Relaxed structures: InP/Zn0.3125Mg0.6875Se on InP(110)

Each layer is strained to the substrate's lattice, and an alloy is one quasirandom cell.

A superlattice of the two layers (In32Mg22P32Se32Zn10), relaxed in r2SCAN:
128
Lattice="8.3226 0 0 0 11.77 0 0 0 33.0777" pbc="T T T"
P 2.076 4.347 0.947
P 6.246 4.376 0.997
P 2.083 10.296 1.006
P 6.242 10.318 1.011
In 0.003 5.795 1.147
In 4.158 5.793 1.127
In 0.011 11.731 1.126
In 4.153 11.733 1.154
P 0.001 1.516 3.131
In 2.083 2.98 3.098
In 6.244 2.988 3.121
P 0.005 7.385 3.125
P 4.159 7.379 3.114
In 2.083 8.867 3.106
In 6.242 8.865 3.096
P 4.165 1.517 3.151
In 0.002 0.024 5.204
In 4.165 0.023 5.217
P 2.083 4.443 5.193
P 6.245 4.444 5.215
In 0.003 5.918 5.213
In 4.164 5.917 5.208
P 2.083 10.32 5.204
P 6.244 10.316 5.198
P 0.003 1.492 7.292
P 4.164 1.495 7.297
In 2.083 2.968 7.277
In 6.245 2.966 7.292
P 0.003 7.386 7.293
P 4.163 7.385 7.291
In 2.083 8.858 7.291
In 6.245 8.856 7.286
In 0.004 0.028 9.383
In 4.163 0.027 9.383
P 2.083 4.438 9.363
P 6.245 4.439 9.373
In 0.003 5.909 9.37
In 4.163 5.91 9.37
P 2.083 10.323 9.377
P 6.245 10.325 9.368
In 6.245 8.844 11.441
P 0.003 1.502 11.47
P 4.163 1.504 11.463
In 2.083 2.976 11.452
In 6.245 2.974 11.457
P 0.002 7.366 11.459
P 4.164 7.366 11.462
In 2.083 8.843 11.454
In 4.163 0.036 13.549
P 2.082 10.342 13.519
P 6.245 10.345 13.5
In 0.003 0.038 13.564
P 2.082 4.434 13.55
P 6.245 4.426 13.557
In 0 5.919 13.565
In 4.165 5.918 13.569
In 2.081 2.849 15.538
In 6.243 2.841 15.547
In 2.083 8.795 15.525
In 6.243 8.8 15.503
P 0 7.373 15.645
P 0.007 1.405 15.721
P 4.156 1.404 15.696
P 4.165 7.37 15.652
Zn 0.018 0.019 17.619
Zn 4.143 0.019 17.584
Se 2.081 4.397 17.724
Se 6.243 4.421 17.711
Mg 0.014 5.917 17.662
Mg 4.149 5.929 17.683
Se 2.079 10.348 17.725
Se 6.242 10.401 17.653
Se 0.002 1.336 19.731
Se 4.163 1.379 19.654
Mg 6.251 2.836 19.721
Se 0.053 7.409 19.741
Zn 2.057 8.859 19.719
Mg 6.254 8.871 19.721
Mg 2.075 2.831 19.754
Se 4.099 7.442 19.758
Se 2.019 10.295 21.725
Se 2.078 4.309 21.849
Se 6.234 4.38 21.76
Mg 0.017 5.847 21.783
Mg 4.131 5.861 21.788
Se 6.3 10.371 21.787
Zn 0.026 11.748 21.786
Mg 4.137 11.737 21.77
Se 0.059 1.396 23.831
Mg 6.244 2.87 23.834
Se 4.166 7.39 23.833
Se 8.321 7.362 23.835
Mg 2.067 8.848 23.834
Mg 6.26 8.864 23.838
Se 4.092 1.44 23.875
Zn 2.063 2.856 23.858
Se 2.074 4.334 25.836
Se 6.24 4.405 25.876
Mg 0.018 5.858 25.881
Mg 4.135 5.872 25.881
Se 2.079 10.347 25.921
Se 6.239 10.419 25.868
Zn 0.023 11.75 25.872
Zn 4.134 11.758 25.871
Se 0 1.355 27.919
Se 4.162 1.399 27.876
Mg 2.074 2.85 27.921
Mg 6.249 2.86 27.902
Se 0.054 7.409 27.922
Se 4.095 7.435 27.928
Zn 2.058 8.863 27.904
Mg 6.251 8.877 27.919
Se 6.235 4.397 29.936
Se 2.022 10.275 29.924
Se 2.078 4.317 30.022
Mg 0.022 5.839 29.959
Mg 4.127 5.851 29.958
Se 6.299 10.353 30.006
Zn 0.029 11.73 29.952
Mg 4.135 11.731 29.974
Se 0.071 1.456 31.953
Se 4.089 1.509 32.033
Mg 6.251 2.929 32.035
Se 0.001 7.33 32.036
Se 4.166 7.356 32.025
Zn 2.061 2.97 32.121
Mg 2.069 8.844 32.056
Mg 6.261 8.853 32.076
